Relaxed crystal structures

Y6RhTe2 (P-62m), relaxed in PBE:
{"group": "P-62m", "cell": {"a": 8.397, "c": 3.984}, "sites": [["Y", "3f", 0.3997, 0, 0], ["Y", "3g", 0.7581, 0, 0.5], ["Rh", "1a", 0, 0, 0], ["Te", "2d", "1/3", "2/3", 0.5]]}

ScRh2Sb (Fm-3m), relaxed in PBE:
{"group": "Fm-3m", "cell": {"a": 6.464}, "sites": [["Sc", "4a", 0, 0, 0], ["Sb", "4b", 0.5, 0.5, 0.5], ["Rh", "8c", 0.25, 0.25, 0.25]]}

LiScRh2 (Fm-3m), relaxed in PBE:
{"group": "Fm-3m", "cell": {"a": 6.181}, "sites": [["Sc", "4a", 0, 0, 0], ["Li", "4b", 0.5, 0.5, 0.5], ["Rh", "8c", 0.25, 0.25, 0.25]]}

ScRhPd6 (Fm-3m), relaxed in PBE:
{"group": "Fm-3m", "cell": {"a": 7.91}, "sites": [["Sc", "4a", 0, 0, 0], ["Rh", "4b", 0.5, 0.5, 0.5], ["Pd", "24d", 0, 0.25, 0.25]]}

Ti6RhTe (Pm-3), relaxed in PBE:
{"group": "Pm-3", "cell": {"a": 5.114}, "sites": [["Rh", "1a", 0, 0, 0], ["Te", "1b", 0.5, 0.5, 0.5], ["Ti", "6f", 0.2393, 0, 0.5]]}

ScRhPd8 (Amm2), relaxed in PBE:
{"group": "Amm2", "cell": {"a": 3.957, "b": 3.943, "c": 19.902}, "sites": [["Sc", "2a", 0, 0, 0], ["Rh", "2a", 0, 0, 0.2027], ["Pd", "2a", 0, 0, 0.3998], ["Pd", "2a", 0, 0, 0.6026], ["Pd", "2a", 0, 0, 0.7982], ["Pd", "2b", 0.5, 0, 0.1025], ["Pd", "2b", 0.5, 0, 0.2994], ["Pd", "2b", 0.5, 0, 0.5012], ["Pd", "2b", 0.5, 0, 0.7003], ["Pd", "2b", 0.5, 0, 0.9]]}

Sc8Rh (P-62m), relaxed in PBE:
{"group": "P-62m", "cell": {"a": 8.346, "c": 3.424}, "sites": [["Sc", "3f", 0.385, 0, 0], ["Sc", "3g", 0.7487, 0, 0.5], ["Rh", "1a", 0, 0, 0], ["Sc", "2d", "1/3", "2/3", 0.5]]}

Sc2Rh6B (Fm-3m), relaxed in PBE:
{"group": "Fm-3m", "cell": {"a": 8.019}, "sites": [["B", "4a", 0, 0, 0], ["Sc", "8c", 0.25, 0.25, 0.25], ["Rh", "24e", 0.2583, 0, 0]]}
